Relaxed surfaces of Ti2In2N (R-3m)

Miller indices refer to the conventional cell with roughly a = 3.2 Å, c = 29.2 Å. A slab's termination, or an adsorbate's site, needn't be the most stable one. Unless it was free, the lattice is the bulk crystal's, which may come from another functional.

A (0001) slab (4 In, 2 N and 4 Ti atoms), relaxed in r2SCAN:
10
Lattice="3.1431 0 0 -1.5715 2.722 0 0 0 31.1513" pbc="T T F"
In 0 0 7.288
Ti 0 1.815 9.695
N 1.572 0.907 10.777
Ti 0 0 11.82
In 0 1.815 14.17
In 0 1.815 16.982
Ti 1.572 0.907 19.332
N 0 0 20.375
Ti 0 1.815 21.456
In 1.572 0.907 23.863
